Relaxed structures: Fm-3m HfC(100) on P21 HfZrO4(001) [ferroelectric hafnia (100)]

5 cells of HfC(100) on 2 of HfZrO4(001), with [031] along [110]; the film is strained by −2.3% and −2.7% in the plane and +1.0% along its normal. The learned potential PET-MAD placed the film on the substrate, for up to three pairs of terminations. DFT then relaxed up to 6 Å on each side of the interface, with the rest of the substrate held and the rest of the film rigid, and the same atoms of each slab alone.

The interface (25 C, 41 Hf, 64 O and 16 Zr atoms), relaxed in r2SCAN+rVV10:
146
Lattice="5.0394 5.0603 0 -5.0394 5.0603 0 0 0 44.8" pbc="T T F"
O 0.007 1.216 6.587
O 0.007 6.276 6.587
O -2.554 3.902 6.777
O 2.485 3.902 6.777
Hf 1.207 2.496 7.516
Hf 1.207 7.556 7.516
Hf -1.23 5.092 7.698
Hf 3.81 5.092 7.698
O -2.33 6.633 8.383
O 2.71 6.633 8.383
O 0.101 3.769 8.624
O 0.101 8.83 8.624
O 0.096 1.246 9.17
O 0.096 6.306 9.17
O -2.263 4.206 9.511
O 2.776 4.206 9.511
Zr -1.208 2.51 10.127
Zr -1.208 7.57 10.127
Zr -3.85 5.065 10.418
Zr 1.189 5.065 10.418
O -2.867 6.83 11.008
O 2.172 6.829 11.008
O -0.178 3.786 11.441
O -0.178 8.846 11.441
O -0.197 1.26 11.746
O -0.196 6.321 11.746
O -2.868 4.335 12.224
O 2.172 4.335 12.224
Hf 1.163 2.516 12.746
Hf 1.163 7.576 12.746
Hf -1.169 5.046 13.082
Hf 3.87 5.046 13.082
O -2.179 6.865 13.604
O 2.861 6.865 13.604
O 0.201 3.782 14.129
O 0.201 8.843 14.129
O 0.192 1.254 14.299
O 0.192 6.314 14.299
O -2.145 4.362 14.842
O 2.894 4.362 14.842
Zr -1.181 2.51 15.372
Zr -1.181 7.57 15.372
Zr -3.864 5.04 15.702
Zr 1.175 5.04 15.702
O -2.9 6.892 16.233
O 2.14 6.892 16.233
O -0.198 3.784 16.776
O -0.198 8.844 16.776
O -0.207 1.252 16.945
O -0.206 6.313 16.945
O -2.866 4.335 17.471
O 2.173 4.335 17.471
Hf 1.164 2.516 17.993
Hf 1.164 7.576 17.993
Hf -1.168 5.046 18.328
Hf 3.871 5.046 18.328
O -2.177 6.865 18.85
O 2.862 6.865 18.85
O 0.202 3.782 19.376
O 0.202 8.843 19.376
O 0.193 1.254 19.546
O 0.193 6.314 19.546
O -2.144 4.362 20.088
O 2.895 4.362 20.088
Zr -1.18 2.51 20.619
Zr -1.18 7.57 20.619
Zr -3.863 5.04 20.949
Zr 1.176 5.04 20.949
O -2.899 6.892 21.48
O 2.141 6.892 21.48
O -0.197 3.796 22
O -0.176 8.858 21.986
O -0.235 1.277 22.134
O -0.233 6.323 22.194
O 2.213 4.311 22.714
O -2.878 4.324 22.763
Hf 1.182 2.516 23.229
Hf 1.073 7.599 23.236
Hf 3.843 5.211 23.491
Hf -1.143 5.05 23.652
O -2.192 6.951 24.232
O 2.608 6.604 24.306
O 0.256 3.828 24.52
O -0.263 8.877 24.64
O 0.288 1.224 24.669
O 0.196 6.438 24.763
O -2.249 4.451 25.308
Zr -3.955 4.88 25.982
Zr -1.262 7.358 26.066
Zr 1.82 6.208 26.308
Zr 0.31 3.163 26.468
O 2.559 4.194 26.486
O -1.366 2.108 26.786
O -0.071 5.261 26.823
O -3.244 6.675 26.755
O 0.696 8.004 26.769
C 0.658 3.222 28.826
Hf 2.733 4.221 28.848
C 1.729 6.231 28.846
C -1.311 7.283 28.832
Hf -1.348 2.187 28.915
C -2.35 4.251 28.929
Hf -0.33 5.246 28.879
C 4.761 5.221 28.862
Hf -3.326 6.257 28.915
Hf 0.707 8.293 28.904
C -1.314 2.204 31.231
Hf 0.696 3.222 31.222
Hf -2.326 4.232 31.232
C 2.714 4.227 31.188
C -0.305 5.248 31.237
Hf 4.732 5.241 31.23
Hf 1.701 6.247 31.216
C -3.336 6.268 31.23
Hf -1.314 7.271 31.218
C 0.699 8.268 31.24
Hf -1.316 2.207 33.561
C 0.7 3.219 33.561
C -2.324 4.231 33.561
Hf 2.715 4.231 33.561
Hf -0.308 5.243 33.561
C 4.731 5.243 33.561
Hf -3.332 6.255 33.561
C 1.708 6.255 33.561
C -1.316 7.267 33.561
Hf 0.7 8.279 33.561
C -1.318 2.206 35.916
Hf 0.7 3.22 35.855
Hf -2.323 4.232 35.855
C 2.713 4.23 35.916
C -0.31 5.242 35.916
Hf 4.732 5.244 35.855
C -3.334 6.254 35.916
Hf 1.708 6.256 35.855
Hf -1.316 7.268 35.855
C 0.698 8.278 35.916
Hf -1.317 2.207 38.137
Hf 2.714 4.231 38.137
Hf -0.309 5.243 38.137
Hf -3.333 6.255 38.137
Hf 0.698 8.279 38.137
C 0.699 3.218 38.229
C -2.325 4.23 38.229
C 4.73 5.242 38.229
C 1.707 6.254 38.229
C -1.317 7.266 38.229

The strained slab of Fm-3m HfC(100) alone (25 C and 25 Hf atoms), relaxed in r2SCAN+rVV10:
50
Lattice="5.0394 5.0603 0 -5.0394 5.0603 0 0 0 22.4" pbc="T T F"
C 0.706 3.211 6.547
C -2.318 4.223 6.547
C 4.737 5.235 6.547
C 1.714 6.247 6.547
C -1.31 7.259 6.547
Hf -1.31 2.199 6.596
Hf 2.722 4.223 6.596
Hf -0.302 5.235 6.596
Hf -3.326 6.247 6.596
Hf 0.706 8.271 6.596
C -1.31 2.199 8.857
Hf 0.706 3.211 8.875
Hf -2.318 4.223 8.875
C 2.722 4.223 8.857
C -0.302 5.235 8.857
Hf 4.737 5.235 8.875
C -3.326 6.247 8.857
Hf 1.714 6.247 8.875
Hf -1.31 7.259 8.875
C 0.706 8.271 8.857
Hf -1.31 2.199 11.2
C 0.706 3.211 11.2
C -2.318 4.223 11.2
Hf 2.722 4.223 11.2
Hf -0.302 5.235 11.2
C 4.737 5.235 11.2
Hf -3.325 6.247 11.2
C 1.714 6.247 11.2
C -1.31 7.259 11.2
Hf 0.706 8.271 11.2
Hf 0.707 3.212 13.493
Hf -2.317 4.224 13.493
Hf 4.738 5.236 13.493
Hf 1.714 6.248 13.493
Hf -1.309 7.261 13.493
C -1.312 2.198 13.555
C 2.72 4.222 13.555
C -0.304 5.234 13.555
C -3.328 6.246 13.555
C 0.704 8.27 13.555
Hf -1.311 2.199 15.776
Hf 2.72 4.223 15.776
Hf -0.303 5.235 15.776
Hf -3.327 6.247 15.776
Hf 0.705 8.271 15.776
C 0.705 3.21 15.867
C -2.319 4.222 15.867
C 4.736 5.234 15.867
C 1.713 6.246 15.867
C -1.311 7.258 15.867

The interface (25 C, 41 Hf, 64 O and 16 Zr atoms), relaxed in r2SCAN+rVV10:
146
Lattice="5.0394 5.0603 0 -5.0394 5.0603 0 0 0 44.8" pbc="T T F"
O -0.033 1.251 6.575
O -0.033 6.311 6.575
O -2.488 3.938 6.749
O 2.551 3.938 6.749
Zr -1.22 2.526 7.532
Zr -1.22 7.587 7.532
Zr -3.819 5.111 7.683
Zr 1.22 5.111 7.683
O -2.753 6.674 8.385
O 2.286 6.674 8.385
O -0.081 3.786 8.656
O -0.081 8.847 8.656
O -0.124 1.265 9.179
O -0.124 6.325 9.179
O -2.727 4.186 9.503
O 2.312 4.186 9.503
Hf 1.201 2.529 10.11
Hf 1.201 7.589 10.11
Hf -1.18 5.081 10.428
Hf 3.86 5.081 10.428
O -2.212 6.807 11.004
O 2.828 6.807 11.004
O 0.189 3.791 11.413
O 0.189 8.852 11.413
O 0.182 1.266 11.73
O 0.182 6.327 11.73
O -2.145 4.362 12.216
O 2.894 4.362 12.216
Zr -1.181 2.51 12.747
Zr -1.181 7.57 12.747
Zr -3.864 5.04 13.077
Zr 1.175 5.04 13.077
O -2.9 6.892 13.607
O 2.14 6.892 13.607
O -0.198 3.784 14.15
O -0.198 8.844 14.15
O -0.207 1.252 14.32
O -0.206 6.313 14.32
O -2.866 4.335 14.845
O 2.173 4.335 14.845
Hf 1.164 2.516 15.367
Hf 1.164 7.576 15.367
Hf -1.168 5.046 15.703
Hf 3.871 5.046 15.703
O -2.177 6.865 16.225
O 2.862 6.865 16.225
O 0.202 3.782 16.75
O 0.202 8.843 16.75
O 0.193 1.254 16.92
O 0.193 6.314 16.92
O -2.144 4.362 17.463
O 2.895 4.362 17.463
Zr -1.18 2.51 17.993
Zr -1.18 7.57 17.993
Zr -3.863 5.04 18.324
Zr 1.176 5.04 18.324
O -2.899 6.892 18.854
O 2.141 6.892 18.854
O -0.196 3.784 19.397
O -0.196 8.844 19.397
O -0.205 1.252 19.567
O -0.205 6.313 19.567
O -2.865 4.335 20.092
O 2.174 4.335 20.092
Hf 1.165 2.516 20.614
Hf 1.165 7.576 20.614
Hf -1.167 5.046 20.95
Hf 3.872 5.046 20.95
O -2.176 6.865 21.472
O 2.863 6.865 21.472
O 0.191 3.8 21.931
O 0.19 8.851 21.997
O 0.193 6.325 22.125
O 0.243 1.276 22.178
O -2.133 4.371 22.724
O 2.876 4.312 22.819
Zr -1.111 2.52 23.247
Zr -1.131 7.57 23.254
Zr 1.106 5.08 23.459
Zr -3.838 5.116 23.667
O 2.195 6.77 24.078
O -2.662 6.754 24.387
O 0.183 3.651 24.488
O -0.087 8.847 24.645
O -0.342 1.239 24.776
O -0.154 6.283 24.777
O -2.702 4.224 25.304
Hf 1.471 7.569 25.771
Hf -1.796 6.075 26.229
Hf 0.244 2.751 26.331
Hf 4.032 4.723 26.437
O 2.21 3.634 26.56
O 3.163 6.673 26.701
O -0.697 4.546 26.841
O -3.966 5.908 26.771
O -0.282 7.716 26.819
C 4.114 4.674 28.713
C 0.117 2.641 28.824
C -1.917 6.621 28.831
C -2.955 3.624 28.91
Hf 2.109 3.655 28.88
Hf -0.891 4.631 28.923
Hf -3.921 5.658 28.866
Hf 3.073 6.7 28.883
Hf 0.096 7.666 28.911
C 1.114 5.675 28.985
Hf 0.094 2.616 31.223
Hf -2.931 3.638 31.235
C 2.125 3.631 31.196
Hf 4.129 4.652 31.244
C -3.947 5.66 31.223
Hf 1.107 5.658 31.236
Hf -1.921 6.671 31.22
C 3.135 6.673 31.231
C 0.078 7.692 31.241
C -0.915 4.641 31.256
C 0.095 2.624 33.566
C -2.928 3.636 33.566
Hf 2.111 3.636 33.566
Hf -0.912 4.648 33.566
C 4.127 4.648 33.566
Hf -3.936 5.66 33.566
C 1.103 5.66 33.566
C -1.92 6.672 33.566
Hf 3.119 6.672 33.566
Hf 0.095 7.684 33.566
Hf 0.096 2.625 35.859
Hf -2.928 3.637 35.859
C 2.109 3.635 35.921
C -0.915 4.647 35.921
Hf 4.128 4.649 35.859
C -3.938 5.659 35.921
Hf 1.104 5.661 35.859
Hf -1.92 6.673 35.859
C 3.117 6.671 35.921
C 0.093 7.683 35.921
Hf 2.11 3.636 38.142
Hf -0.914 4.648 38.142
Hf -3.937 5.66 38.142
Hf 3.118 6.672 38.142
Hf 0.094 7.684 38.142
C 0.094 2.623 38.233
C -2.929 3.635 38.233
C 4.126 4.647 38.233
C 1.102 5.659 38.233
C -1.921 6.671 38.233
